Relaxed structures from a DFT study of these cases:
- a single Cu adatom on bare RuO2(110)
- a 2-atom Cu cluster on bare RuO2(110)
- a 3-atom Cu cluster on bare RuO2(110)
- a 4-atom Cu cluster on bare RuO2(110)
- a 5-atom Cu cluster on bare RuO2(110)
- a 6-atom Cu cluster on bare RuO2(110)

They can include metastable forms and reference structures, such as a clean host or a free molecule. Learned potentials proposed many of the starting structures, and made any amorphous part.

A slab (Cu5O72Ru36, net moment 2.3 μB), relaxed in PBEsol with the first 36 atoms held:
113
Lattice="11.253 0 0 -4.1649 10.4539 0 0 0 27.3" pbc="T T F"
O 0 0 2
O 8.684 1.742 2
O 6.114 3.484 2
O 3.544 5.227 2
O 0.975 6.969 2
O -1.595 8.711 2
O 2.367 0.725 3.229
Ru 4.342 0.871 3.229
Ru 9.968 0.871 3.229
O 6.316 1.017 3.229
O -0.202 2.467 3.229
Ru 1.772 2.613 3.229
Ru 7.399 2.613 3.229
O 3.747 2.759 3.229
O 8.481 4.21 3.229
Ru -0.797 4.356 3.229
Ru 4.829 4.356 3.229
O 1.177 4.502 3.229
O 5.912 5.952 3.229
Ru 2.259 6.098 3.229
Ru 7.886 6.098 3.229
O -1.393 6.244 3.229
O 3.342 7.694 3.229
Ru -0.31 7.84 3.229
Ru 5.316 7.84 3.229
O 7.291 7.986 3.229
O 0.772 9.437 3.229
Ru -2.88 9.582 3.229
Ru 2.747 9.582 3.229
O 4.721 9.728 3.229
O 0 0 4.457
O 8.684 1.742 4.457
O 6.114 3.484 4.457
O 3.544 5.227 4.457
O 0.975 6.969 4.457
O -1.595 8.711 4.457
O 4.348 0.866 5.103
O 1.766 2.618 5.103
O -0.809 4.364 5.108
O 7.881 6.101 5.111
O 5.321 7.837 5.111
O 2.758 9.575 5.108
Ru 3.057 1.742 6.306
Ru 0.484 3.487 6.306
Ru 9.163 5.232 6.319
Ru 6.601 6.969 6.325
Ru 4.039 8.706 6.319
Ru 1.466 10.451 6.306
Ru 0.002 0.001 6.398
O 1.969 0.138 6.371
O 6.715 1.605 6.374
Ru 8.684 1.742 6.404
O -0.6 1.879 6.374
O 4.145 3.347 6.371
Ru 6.113 3.483 6.397
O 8.081 3.621 6.379
O 1.576 5.09 6.373
Ru 3.544 5.225 6.398
O 5.513 5.364 6.375
O -0.994 6.833 6.38
Ru 0.975 6.969 6.403
O 2.943 7.105 6.378
O 7.689 8.574 6.375
Ru -1.594 8.713 6.398
O 0.373 8.849 6.374
O 5.121 10.317 6.378
O 4.345 0.869 7.501
O 1.77 2.615 7.501
O -0.808 4.364 7.526
O 2.757 9.575 7.526
O 7.879 6.103 7.553
O 5.324 7.835 7.554
O 11.24 0.004 8.326
O 8.684 1.742 8.339
O 6.128 3.481 8.326
O 3.537 5.239 8.326
O 0.975 6.969 8.339
O -1.587 8.7 8.326
O 2.385 0.75 9.415
Ru 4.366 0.855 9.418
Ru 1.749 2.629 9.419
O 3.73 2.734 9.415
Ru -0.835 4.381 9.39
Ru 7.86 6.116 9.422
Ru 5.343 7.822 9.422
Ru 2.785 9.557 9.391
O 6.33 0.962 9.527
O -0.215 2.523 9.527
O 1.121 4.493 9.527
O 0.829 9.445 9.527
Ru 9.988 0.88 9.606
Ru 7.38 2.604 9.607
Ru 4.812 4.33 9.578
O 8.46 4.251 9.588
O 5.903 5.939 9.619
Ru 2.258 6.077 9.607
O -1.439 6.249 9.588
O 3.388 7.69 9.588
Ru -0.308 7.862 9.607
O 7.3 7.999 9.619
Ru -2.862 9.608 9.579
O 4.743 9.688 9.589
O 8.684 1.742 10.648
O 0.975 6.969 10.649
O 0.141 0.205 10.838
O 5.973 3.28 10.838
O 3.406 5.021 10.838
O -1.457 8.918 10.838
Cu 1.269 1.473 11.655
Cu 4.844 2.012 11.655
Cu 2.646 3.503 11.655
Cu -0.698 10.437 11.654
Cu 3.056 1.742 13.144

A slab (Cu5O72Ru36, net moment 2.1 μB), relaxed in PBEsol with the first 36 atoms held:
113
Lattice="11.253 0 0 -4.1649 10.4539 0 0 0 27.3" pbc="T T F"
O 0 0 2
O 8.684 1.742 2
O 6.114 3.484 2
O 3.544 5.227 2
O 0.975 6.969 2
O -1.595 8.711 2
O 2.367 0.725 3.229
Ru 4.342 0.871 3.229
Ru 9.968 0.871 3.229
O 6.316 1.017 3.229
O -0.202 2.467 3.229
Ru 1.772 2.613 3.229
Ru 7.399 2.613 3.229
O 3.747 2.759 3.229
O 8.481 4.21 3.229
Ru -0.797 4.356 3.229
Ru 4.829 4.356 3.229
O 1.177 4.502 3.229
O 5.912 5.952 3.229
Ru 2.259 6.098 3.229
Ru 7.886 6.098 3.229
O -1.393 6.244 3.229
O 3.342 7.694 3.229
Ru -0.31 7.84 3.229
Ru 5.316 7.84 3.229
O 7.291 7.986 3.229
O 0.772 9.437 3.229
Ru -2.88 9.582 3.229
Ru 2.747 9.582 3.229
O 4.721 9.728 3.229
O 0 0 4.457
O 8.684 1.742 4.457
O 6.114 3.484 4.457
O 3.544 5.227 4.457
O 0.975 6.969 4.457
O -1.595 8.711 4.457
O 4.346 0.868 5.107
O 1.768 2.616 5.107
O -0.805 4.361 5.108
O 7.881 6.101 5.109
O 5.322 7.837 5.109
O 2.755 9.577 5.108
Ru 5.627 0 6.308
Ru 3.057 1.742 6.314
Ru 0.487 3.485 6.308
Ru 9.163 5.232 6.316
Ru 6.601 6.969 6.322
Ru 4.039 8.706 6.317
Ru 0.003 0 6.4
O 1.971 0.139 6.374
O 6.714 1.606 6.374
Ru 8.684 1.742 6.397
O -0.6 1.878 6.375
O 4.144 3.345 6.373
Ru 6.111 3.484 6.4
O 8.08 3.621 6.378
O 1.577 5.089 6.375
Ru 3.545 5.224 6.4
O 5.513 5.365 6.376
O -0.995 6.834 6.378
Ru 0.975 6.969 6.397
O 2.944 7.103 6.378
O 7.689 8.573 6.376
Ru -1.596 8.714 6.4
O 0.372 8.849 6.375
O 5.123 10.317 6.378
O 4.346 0.868 7.519
O 1.768 2.616 7.519
O -0.809 4.364 7.518
O 7.879 6.102 7.55
O 5.323 7.836 7.55
O 2.759 9.574 7.518
O 8.684 1.742 8.328
O 6.116 3.487 8.331
O 3.546 5.229 8.331
O 0.974 6.968 8.328
O -1.598 8.708 8.331
O 7.086 10.45 8.331
Ru 4.346 0.867 9.439
Ru 1.768 2.616 9.439
Ru -0.83 4.377 9.378
Ru 7.854 6.119 9.418
Ru 5.347 7.818 9.418
Ru 2.778 9.56 9.378
O 2.381 0.745 9.45
O 6.336 0.968 9.507
O -0.222 2.516 9.505
O 3.732 2.738 9.452
O 1.124 4.502 9.507
O 0.825 9.436 9.505
Ru 9.971 0.866 9.591
Ru 7.396 2.618 9.591
Ru 4.807 4.323 9.602
O 8.468 4.253 9.558
O 5.9 5.935 9.63
Ru 2.265 6.097 9.591
O -1.438 6.24 9.559
O 3.387 7.698 9.558
Ru -0.316 7.841 9.591
O 7.301 8.002 9.631
Ru -2.858 9.614 9.602
O 4.734 9.684 9.56
O 8.684 1.742 10.655
O 0.975 6.97 10.655
O 0.086 0.172 10.842
O 6.029 3.313 10.842
O 3.416 5.084 10.842
O -1.467 8.855 10.842
Cu 0.862 1.728 11.606
Cu 5.259 1.752 11.605
Cu 2.25 3.792 11.604
Cu -0.309 10.152 11.607
Cu 3.061 1.75 12.266

A slab (Cu5O72Ru36, net moment 2.3 μB), relaxed in PBEsol with the first 36 atoms held:
113
Lattice="11.253 0 0 -4.1649 10.4539 0 0 0 27.3" pbc="T T F"
O 0 0 2
O 8.684 1.742 2
O 6.114 3.484 2
O 3.544 5.227 2
O 0.975 6.969 2
O -1.595 8.711 2
O 2.367 0.725 3.229
Ru 4.342 0.871 3.229
Ru 9.968 0.871 3.229
O 6.316 1.017 3.229
O -0.202 2.467 3.229
Ru 1.772 2.613 3.229
Ru 7.399 2.613 3.229
O 3.747 2.759 3.229
O 8.481 4.21 3.229
Ru -0.797 4.356 3.229
Ru 4.829 4.356 3.229
O 1.177 4.502 3.229
O 5.912 5.952 3.229
Ru 2.259 6.098 3.229
Ru 7.886 6.098 3.229
O -1.393 6.244 3.229
O 3.342 7.694 3.229
Ru -0.31 7.84 3.229
Ru 5.316 7.84 3.229
O 7.291 7.986 3.229
O 0.772 9.437 3.229
Ru -2.88 9.582 3.229
Ru 2.747 9.582 3.229
O 4.721 9.728 3.229
O 0 0 4.457
O 8.684 1.742 4.457
O 6.114 3.484 4.457
O 3.544 5.227 4.457
O 0.975 6.969 4.457
O -1.595 8.711 4.457
O 4.33 0.878 5.108
O 1.768 2.616 5.111
O -0.793 4.353 5.111
O 7.898 6.09 5.108
O 5.324 7.835 5.103
O 2.74 9.588 5.103
Ru 5.623 0.002 6.306
Ru 3.049 1.747 6.319
Ru 0.487 3.484 6.324
Ru -2.074 5.221 6.319
Ru 6.605 6.966 6.306
Ru 4.031 8.711 6.306
O 1.967 0.136 6.379
O 6.716 1.604 6.376
Ru 8.683 1.74 6.397
O -0.6 1.879 6.374
O 4.146 3.349 6.378
Ru 6.114 3.484 6.402
O 8.082 3.62 6.378
O 1.576 5.089 6.375
Ru 3.545 5.228 6.397
O 5.512 5.364 6.377
O -0.993 6.832 6.379
Ru 0.976 6.97 6.397
O 2.944 7.107 6.377
O 7.689 8.574 6.377
Ru -1.595 8.711 6.403
O 0.374 8.848 6.378
O 5.119 10.315 6.377
Ru 7.087 10.452 6.397
O 4.331 0.878 7.526
O 7.897 6.09 7.526
O 5.319 7.838 7.501
O 2.744 9.584 7.501
O 1.764 2.618 7.554
O -0.789 4.35 7.553
O 8.673 1.751 8.325
O 6.114 3.485 8.338
O 3.555 5.218 8.325
O 0.962 6.976 8.325
O -1.595 8.711 8.338
O -4.152 10.447 8.325
Ru 4.305 0.896 9.39
Ru 1.745 2.631 9.422
Ru -0.771 4.337 9.422
Ru 7.923 6.073 9.39
O 3.359 7.719 9.418
Ru 5.338 7.825 9.421
Ru 2.725 9.597 9.421
O 4.705 9.704 9.417
O 6.26 1.008 9.53
O 5.968 5.961 9.528
O 7.303 7.93 9.53
O 0.76 9.492 9.529
O 2.346 0.766 9.583
Ru 9.951 0.845 9.578
O -0.211 2.454 9.625
Ru 7.398 2.591 9.606
O 3.701 2.764 9.581
O 8.527 4.204 9.583
Ru 4.83 4.377 9.606
O 1.186 4.514 9.625
Ru 2.277 6.124 9.578
O -1.371 6.203 9.582
Ru -0.291 7.849 9.606
Ru -2.899 9.573 9.606
O 6.114 3.484 10.645
O -1.595 8.711 10.645
O 8.546 1.536 10.841
O 3.681 5.432 10.84
O 1.115 7.172 10.841
O 6.948 10.25 10.84
Cu 7.785 0.023 11.657
Cu 4.442 6.946 11.656
Cu 2.239 8.44 11.656
Cu 5.823 8.983 11.656
Cu 4.031 8.711 13.136

A slab (Cu5O72Ru36, net moment 3.5 μB), relaxed in PBEsol with the first 36 atoms held:
113
Lattice="11.253 0 0 -4.1649 10.4539 0 0 0 27.3" pbc="T T F"
O 0 0 2
O 8.684 1.742 2
O 6.114 3.484 2
O 3.544 5.227 2
O 0.975 6.969 2
O -1.595 8.711 2
O 2.367 0.725 3.229
Ru 4.342 0.871 3.229
Ru 9.968 0.871 3.229
O 6.316 1.017 3.229
O -0.202 2.467 3.229
Ru 1.772 2.613 3.229
Ru 7.399 2.613 3.229
O 3.747 2.759 3.229
O 8.481 4.21 3.229
Ru -0.797 4.356 3.229
Ru 4.829 4.356 3.229
O 1.177 4.502 3.229
O 5.912 5.952 3.229
Ru 2.259 6.098 3.229
Ru 7.886 6.098 3.229
O -1.393 6.244 3.229
O 3.342 7.694 3.229
Ru -0.31 7.84 3.229
Ru 5.316 7.84 3.229
O 7.291 7.986 3.229
O 0.772 9.437 3.229
Ru -2.88 9.582 3.229
Ru 2.747 9.582 3.229
O 4.721 9.728 3.229
O 0 0 4.457
O 8.684 1.742 4.457
O 6.114 3.484 4.457
O 3.544 5.227 4.457
O 0.975 6.969 4.457
O -1.595 8.711 4.457
O 4.349 0.866 5.102
O 1.765 2.618 5.103
O -0.808 4.363 5.107
O 7.881 6.101 5.11
O 5.321 7.837 5.111
O 2.759 9.575 5.107
Ru 3.057 1.742 6.304
Ru 0.483 3.487 6.305
Ru 9.164 5.231 6.317
Ru 6.601 6.969 6.323
Ru 4.039 8.706 6.318
Ru 1.466 10.451 6.305
Ru 0.002 0 6.402
O 1.97 0.138 6.37
O 6.715 1.605 6.372
Ru 8.683 1.742 6.406
O -0.601 1.878 6.375
O 4.145 3.346 6.369
Ru 6.113 3.482 6.397
O 8.082 3.621 6.377
O 1.577 5.09 6.375
Ru 3.545 5.225 6.402
O 5.513 5.364 6.377
O -0.993 6.833 6.377
Ru 0.974 6.969 6.406
O 2.943 7.104 6.381
O 7.689 8.573 6.378
Ru -1.593 8.713 6.397
O 0.374 8.848 6.372
O 5.121 10.318 6.381
O 4.345 0.869 7.499
O 1.77 2.615 7.498
O -0.809 4.363 7.525
O 2.757 9.575 7.525
O 7.879 6.103 7.551
O 5.324 7.835 7.552
O 11.238 0.007 8.33
O 8.681 1.744 8.338
O 6.129 3.477 8.319
O 3.532 5.238 8.33
O 0.972 6.97 8.338
O -1.582 8.7 8.32
O 2.384 0.748 9.412
Ru 4.364 0.856 9.416
Ru 1.75 2.629 9.415
O 3.731 2.735 9.412
Ru -0.836 4.382 9.392
Ru 7.856 6.118 9.42
Ru 5.345 7.821 9.422
Ru 2.782 9.558 9.392
O 6.328 0.962 9.529
O -0.216 2.525 9.528
O 1.119 4.493 9.528
O 0.827 9.446 9.529
Ru 9.985 0.883 9.606
Ru 7.372 2.609 9.611
Ru 4.817 4.324 9.581
O 8.459 4.255 9.588
O 5.9 5.936 9.615
Ru 2.255 6.078 9.605
O -1.443 6.248 9.588
O 3.389 7.692 9.585
Ru -0.315 7.867 9.611
O 7.302 8.003 9.615
Ru -2.854 9.605 9.581
O 4.74 9.685 9.585
O 8.68 1.745 10.638
O 0.971 6.971 10.639
O 0.14 0.202 10.832
O 3.409 5.022 10.832
O 5.977 3.28 10.856
O -1.456 8.915 10.856
Cu 1.272 1.466 11.654
Cu 4.841 2.014 11.665
Cu 2.654 3.503 11.655
Cu -0.699 10.438 11.663
Cu 3.05 1.744 13.149

A slab (Cu5O72Ru36, net moment 3.5 μB), relaxed in PBEsol with the first 36 atoms held:
113
Lattice="11.253 0 0 -4.1649 10.4539 0 0 0 27.3" pbc="T T F"
O 0 0 2
O 8.684 1.742 2
O 6.114 3.484 2
O 3.544 5.227 2
O 0.975 6.969 2
O -1.595 8.711 2
O 2.367 0.725 3.229
Ru 4.342 0.871 3.229
Ru 9.968 0.871 3.229
O 6.316 1.017 3.229
O -0.202 2.467 3.229
Ru 1.772 2.613 3.229
Ru 7.399 2.613 3.229
O 3.747 2.759 3.229
O 8.481 4.21 3.229
Ru -0.797 4.356 3.229
Ru 4.829 4.356 3.229
O 1.177 4.502 3.229
O 5.912 5.952 3.229
Ru 2.259 6.098 3.229
Ru 7.886 6.098 3.229
O -1.393 6.244 3.229
O 3.342 7.694 3.229
Ru -0.31 7.84 3.229
Ru 5.316 7.84 3.229
O 7.291 7.986 3.229
O 0.772 9.437 3.229
Ru -2.88 9.582 3.229
Ru 2.747 9.582 3.229
O 4.721 9.728 3.229
O 0 0 4.457
O 8.684 1.742 4.457
O 6.114 3.484 4.457
O 3.544 5.227 4.457
O 0.975 6.969 4.457
O -1.595 8.711 4.457
O 4.33 0.879 5.107
O 1.768 2.616 5.11
O -0.793 4.353 5.11
O 7.897 6.09 5.107
O 5.323 7.835 5.103
O 2.739 9.587 5.103
Ru 5.622 0.003 6.305
Ru 3.05 1.747 6.317
Ru 0.487 3.484 6.322
Ru -2.075 5.222 6.317
Ru 6.605 6.966 6.305
Ru 4.032 8.711 6.304
O 1.968 0.136 6.379
O 6.715 1.605 6.374
Ru 8.683 1.74 6.4
O -0.601 1.88 6.378
O 4.146 3.348 6.379
Ru 6.114 3.484 6.406
O 8.082 3.62 6.379
O 1.575 5.089 6.378
Ru 3.545 5.229 6.4
O 5.512 5.364 6.373
O -0.993 6.833 6.379
Ru 0.976 6.97 6.4
O 2.944 7.108 6.368
O 7.69 8.575 6.373
Ru -1.595 8.711 6.406
O 0.374 8.848 6.373
O 5.119 10.315 6.368
Ru 7.087 10.452 6.4
O 4.331 0.879 7.525
O 7.897 6.091 7.525
O 5.319 7.838 7.498
O 2.744 9.584 7.498
O 1.765 2.618 7.551
O -0.79 4.351 7.551
O 8.672 1.755 8.324
O 6.114 3.484 8.339
O 3.556 5.214 8.324
O 0.959 6.976 8.324
O -1.595 8.711 8.339
O -4.149 10.447 8.325
Ru 4.305 0.895 9.39
Ru 1.745 2.632 9.421
Ru -0.77 4.337 9.421
Ru 7.923 6.073 9.39
O 3.358 7.717 9.414
Ru 5.338 7.825 9.417
Ru 2.725 9.597 9.417
O 4.705 9.705 9.414
O 6.26 1.008 9.528
O 5.968 5.961 9.529
O 7.303 7.93 9.528
O 0.76 9.493 9.529
O 2.346 0.769 9.587
Ru 9.951 0.846 9.58
O -0.212 2.452 9.613
Ru 7.4 2.591 9.608
O 3.698 2.763 9.587
O 8.53 4.206 9.586
Ru 4.828 4.378 9.608
O 1.187 4.516 9.613
Ru 2.277 6.124 9.58
O -1.371 6.2 9.587
Ru -0.289 7.848 9.608
Ru -2.901 9.575 9.608
O 6.114 3.484 10.638
O -1.595 8.711 10.637
O 8.547 1.541 10.844
O 3.681 5.428 10.844
O 1.111 7.17 10.844
O 6.952 10.253 10.844
Cu 7.787 0.022 11.656
Cu 4.441 6.947 11.655
Cu 2.241 8.438 11.656
Cu 5.822 8.985 11.655
Cu 4.032 8.711 13.137

A slab (Cu5O72Ru36, net moment 3.5 μB), relaxed in PBEsol with the first 36 atoms held:
113
Lattice="11.253 0 0 -4.1649 10.4539 0 0 0 27.3" pbc="T T F"
O 0 0 2
O 8.684 1.742 2
O 6.114 3.484 2
O 3.544 5.227 2
O 0.975 6.969 2
O -1.595 8.711 2
O 2.367 0.725 3.229
Ru 4.342 0.871 3.229
Ru 9.968 0.871 3.229
O 6.316 1.017 3.229
O -0.202 2.467 3.229
Ru 1.772 2.613 3.229
Ru 7.399 2.613 3.229
O 3.747 2.759 3.229
O 8.481 4.21 3.229
Ru -0.797 4.356 3.229
Ru 4.829 4.356 3.229
O 1.177 4.502 3.229
O 5.912 5.952 3.229
Ru 2.259 6.098 3.229
Ru 7.886 6.098 3.229
O -1.393 6.244 3.229
O 3.342 7.694 3.229
Ru -0.31 7.84 3.229
Ru 5.316 7.84 3.229
O 7.291 7.986 3.229
O 0.772 9.437 3.229
Ru -2.88 9.582 3.229
Ru 2.747 9.582 3.229
O 4.721 9.728 3.229
O 0 0 4.457
O 8.684 1.742 4.457
O 6.114 3.484 4.457
O 3.544 5.227 4.457
O 0.975 6.969 4.457
O -1.595 8.711 4.457
O 4.354 0.862 5.107
O 1.78 2.608 5.103
O -0.805 4.36 5.104
O 7.876 6.104 5.107
O 5.311 7.843 5.11
O 2.75 9.58 5.111
Ru 3.061 1.739 6.304
Ru 0.488 3.484 6.305
Ru 9.167 5.229 6.307
Ru 6.594 6.973 6.315
Ru 4.031 8.712 6.323
Ru 1.469 10.448 6.32
Ru 0.004 0 6.391
O 1.971 0.136 6.367
O 6.718 1.606 6.386
Ru 8.687 1.74 6.409
O -0.6 1.88 6.37
O 4.146 3.345 6.367
Ru 6.114 3.485 6.406
O 8.083 3.618 6.381
O 1.575 5.088 6.37
Ru 3.545 5.223 6.391
O 5.514 5.363 6.372
O -0.991 6.832 6.381
Ru 0.978 6.966 6.409
O 2.944 7.106 6.377
O 7.69 8.573 6.372
Ru -1.596 8.711 6.406
O 0.373 8.845 6.386
O 5.12 10.315 6.377
O 4.351 0.865 7.525
O 1.776 2.61 7.501
O -0.799 4.356 7.499
O 7.874 6.106 7.524
O 5.309 7.845 7.549
O 2.754 9.577 7.553
O 8.669 1.745 8.344
O 6.107 3.491 8.338
O 3.559 5.22 8.305
O 0.966 6.98 8.344
O -1.604 8.715 8.338
O -4.154 10.442 8.305
Ru 4.372 0.85 9.391
O -0.184 2.489 9.418
Ru 1.791 2.6 9.421
Ru -0.822 4.371 9.417
O 1.162 4.474 9.419
Ru 7.843 6.126 9.391
Ru 5.286 7.86 9.417
Ru 2.771 9.565 9.425
O 2.416 0.736 9.53
O 3.754 2.709 9.532
O 8.463 4.27 9.526
O -1.456 6.237 9.526
Ru 10.012 0.879 9.583
O 6.331 0.977 9.581
Ru 7.404 2.632 9.598
Ru 4.788 4.362 9.62
O 5.884 6 9.591
Ru 2.268 6.053 9.583
O 3.333 7.679 9.615
Ru -0.326 7.828 9.597
O 7.236 7.994 9.592
O 0.815 9.437 9.58
Ru -2.901 9.617 9.619
O 4.73 9.742 9.616
O 6.1 3.495 10.637
O -1.61 8.721 10.637
O 8.823 1.931 10.804
O 0.85 6.77 10.802
O 0.141 0.194 10.893
O 3.415 5.023 10.896
Cu 9.946 3.199 11.638
Cu 0.087 5.259 11.638
Cu 0.915 1.714 11.677
Cu 2.294 3.737 11.679
Cu 0.473 3.498 13.128

A slab (Cu5O72Ru36, net moment 3.5 μB), relaxed in PBEsol with the first 36 atoms held:
113
Lattice="11.253 0 0 -4.1649 10.4539 0 0 0 27.3" pbc="T T F"
O 0 0 2
O 8.684 1.742 2
O 6.114 3.484 2
O 3.544 5.227 2
O 0.975 6.969 2
O -1.595 8.711 2
O 2.367 0.725 3.229
Ru 4.342 0.871 3.229
Ru 9.968 0.871 3.229
O 6.316 1.017 3.229
O -0.202 2.467 3.229
Ru 1.772 2.613 3.229
Ru 7.399 2.613 3.229
O 3.747 2.759 3.229
O 8.481 4.21 3.229
Ru -0.797 4.356 3.229
Ru 4.829 4.356 3.229
O 1.177 4.502 3.229
O 5.912 5.952 3.229
Ru 2.259 6.098 3.229
Ru 7.886 6.098 3.229
O -1.393 6.244 3.229
O 3.342 7.694 3.229
Ru -0.31 7.84 3.229
Ru 5.316 7.84 3.229
O 7.291 7.986 3.229
O 0.772 9.437 3.229
Ru -2.88 9.582 3.229
Ru 2.747 9.582 3.229
O 4.721 9.728 3.229
O 0 0 4.457
O 8.684 1.742 4.457
O 6.114 3.484 4.457
O 3.544 5.227 4.457
O 0.975 6.969 4.457
O -1.595 8.711 4.457
O 4.33 0.88 5.107
O 1.769 2.616 5.111
O -0.792 4.353 5.109
O 7.896 6.092 5.107
O 5.324 7.835 5.103
O 2.74 9.588 5.102
Ru 5.623 0.004 6.304
Ru 3.05 1.748 6.32
Ru 0.489 3.485 6.322
Ru -2.075 5.223 6.315
Ru 6.605 6.967 6.306
Ru 4.031 8.712 6.304
Ru 11.251 0.002 6.408
O 1.966 0.136 6.387
O 6.713 1.606 6.37
Ru 8.681 1.742 6.392
O -0.6 1.881 6.38
O 4.146 3.351 6.388
Ru 6.115 3.485 6.407
O 8.082 3.623 6.373
O 1.575 5.09 6.379
Ru 3.541 5.23 6.409
O 5.51 5.364 6.383
O -0.995 6.833 6.373
Ru 0.974 6.973 6.39
O 2.944 7.108 6.37
O 7.689 8.577 6.383
Ru -1.594 8.711 6.407
O 0.373 8.851 6.369
O 5.12 10.316 6.371
O 4.333 0.878 7.525
O -0.789 4.351 7.549
O 7.899 6.09 7.525
O 5.318 7.84 7.498
O 2.743 9.586 7.5
O 1.765 2.619 7.553
O 8.674 1.755 8.306
O 6.124 3.482 8.339
O 3.554 5.216 8.345
O 0.961 6.977 8.304
O -1.586 8.705 8.338
O -4.149 10.451 8.344
Ru 4.312 0.893 9.391
Ru 1.748 2.631 9.426
Ru -0.766 4.336 9.417
Ru 7.93 6.069 9.392
O 3.357 7.722 9.417
Ru 5.342 7.825 9.415
Ru 2.729 9.597 9.418
O 4.704 9.706 9.415
O 6.268 1.007 9.53
O 5.976 5.96 9.526
O 7.31 7.926 9.526
O 0.767 9.488 9.531
O 2.353 0.766 9.581
Ru 9.928 0.861 9.582
O -0.21 2.453 9.616
Ru 7.42 2.579 9.619
O 3.705 2.76 9.581
O 8.537 4.203 9.593
Ru 4.846 4.371 9.598
O 1.187 4.517 9.617
Ru 2.251 6.146 9.584
O -1.363 6.197 9.593
Ru -0.265 7.834 9.621
Ru -2.883 9.564 9.598
O 6.128 3.477 10.638
O -1.577 8.702 10.637
O 3.669 5.431 10.803
O 6.95 10.262 10.805
O 8.543 1.544 10.892
O 1.109 7.176 10.9
Cu 4.427 6.946 11.639
Cu 5.824 8.998 11.639
Cu 7.778 0.02 11.676
Cu 2.243 8.453 11.682
Cu 4.056 8.7 13.144

A slab (Cu5O72Ru36, net moment 3.3 μB), relaxed in PBEsol with the first 36 atoms held:
113
Lattice="11.253 0 0 -4.1649 10.4539 0 0 0 27.3" pbc="T T F"
O 0 0 2
O 8.684 1.742 2
O 6.114 3.484 2
O 3.544 5.227 2
O 0.975 6.969 2
O -1.595 8.711 2
O 2.367 0.725 3.229
Ru 4.342 0.871 3.229
Ru 9.968 0.871 3.229
O 6.316 1.017 3.229
O -0.202 2.467 3.229
Ru 1.772 2.613 3.229
Ru 7.399 2.613 3.229
O 3.747 2.759 3.229
O 8.481 4.21 3.229
Ru -0.797 4.356 3.229
Ru 4.829 4.356 3.229
O 1.177 4.502 3.229
O 5.912 5.952 3.229
Ru 2.259 6.098 3.229
Ru 7.886 6.098 3.229
O -1.393 6.244 3.229
O 3.342 7.694 3.229
Ru -0.31 7.84 3.229
Ru 5.316 7.84 3.229
O 7.291 7.986 3.229
O 0.772 9.437 3.229
Ru -2.88 9.582 3.229
Ru 2.747 9.582 3.229
O 4.721 9.728 3.229
O 0 0 4.457
O 8.684 1.742 4.457
O 6.114 3.484 4.457
O 3.544 5.227 4.457
O 0.975 6.969 4.457
O -1.595 8.711 4.457
O 4.356 0.862 5.102
O 1.769 2.619 5.098
O -0.805 4.379 5.105
O 7.881 6.109 5.109
O 5.32 7.84 5.112
O 2.759 9.57 5.109
Ru 3.063 1.736 6.295
Ru 0.485 3.496 6.296
Ru 9.165 5.238 6.316
Ru 6.601 6.973 6.325
Ru 4.039 8.705 6.323
Ru 1.467 10.448 6.308
Ru -0.003 0.009 6.391
O 1.968 0.139 6.366
O 6.719 1.602 6.37
Ru 8.685 1.745 6.408
O -0.603 1.888 6.362
O 4.151 3.343 6.368
Ru 6.123 3.48 6.39
O 8.088 3.623 6.369
O 1.583 5.093 6.385
Ru 3.553 5.221 6.402
O 5.522 5.362 6.368
O -0.994 6.839 6.392
Ru 0.974 6.973 6.411
O 2.946 7.104 6.383
O 7.688 8.579 6.389
Ru -1.598 8.716 6.421
O 0.37 8.851 6.378
O 5.117 10.32 6.377
O 4.352 0.855 7.505
O 1.768 2.608 7.471
O -0.812 4.369 7.516
O 2.758 9.579 7.532
O 7.88 6.109 7.55
O 5.319 7.833 7.56
O 11.228 0.02 8.308
O 8.681 1.754 8.346
O 6.152 3.483 8.31
O 3.592 5.265 8.331
O 0.97 7.001 8.345
O -1.585 8.722 8.372
O 2.369 0.772 9.378
Ru 4.357 0.866 9.431
Ru 1.758 2.644 9.367
O 3.738 2.75 9.355
Ru -0.849 4.39 9.405
O 1.152 4.517 9.4
Ru 7.862 6.139 9.418
Ru 5.342 7.837 9.433
Ru 2.778 9.581 9.399
O 6.32 0.979 9.539
O -0.21 2.536 9.491
Ru 2.291 6.119 9.545
Ru 10.003 0.891 9.618
Ru 7.373 2.62 9.627
Ru 4.858 4.316 9.574
O 8.463 4.272 9.614
O 5.916 5.947 9.63
O -1.442 6.267 9.57
O 3.374 7.715 9.584
Ru -0.304 7.858 9.627
O 7.291 8.025 9.623
O 0.833 9.437 9.576
Ru -2.898 9.655 9.589
O 4.742 9.701 9.595
O 8.693 1.758 10.641
O 3.466 5.05 10.76
O 0.887 6.763 10.802
O -1.495 8.95 10.788
O 0.147 0.257 10.896
O 5.978 3.285 10.89
Cu 0.785 4.933 11.462
Cu 3.292 0.141 11.607
Cu 4.756 2.027 11.643
Cu 2.714 3.477 11.621
Cu 1.239 1.643 11.651
